Relaxed structures from a DFT study of gaseous CFBrI2; name: bromofluorodiiodomethane

They can include metastable forms and fragments. An ion may have rearranged or come apart. Learned potentials proposed many of the starting structures.

The neutral form of CFBrI2 (1 Br, 1 C, 1 F and 2 I atoms, singlet), relaxed in ωB97X-D3(BJ):
5
pbc="F F F"
C -0.108 0.011 -0.066
F -1.043 -0.058 -1.035
Br -0.873 0.919 1.446
I 1.563 1.092 -0.811
I 0.461 -1.965 0.466

The cation of CFBrI2 (1 Br, 1 C, 1 F and 2 I atoms, charge +1, doublet), relaxed in ωB97X-D3(BJ):
5
pbc="F F F"
C -0.247 0.072 -0.044
F -1.125 -0.014 -1.025
Br -0.937 0.941 1.467
I 1.635 0.827 -0.743
I 0.674 -1.826 0.345

The anion of CFBrI2 (1 Br, 1 C, 1 F and 2 I atoms, charge -1, doublet), relaxed in ωB97X-D3(BJ):
5
pbc="F F F"
C -0.146 -0.037 -0.029
F -1.09 -0.103 -0.983
Br -0.975 0.831 1.539
I 1.81 1.412 -1.033
I 0.4 -2.103 0.506
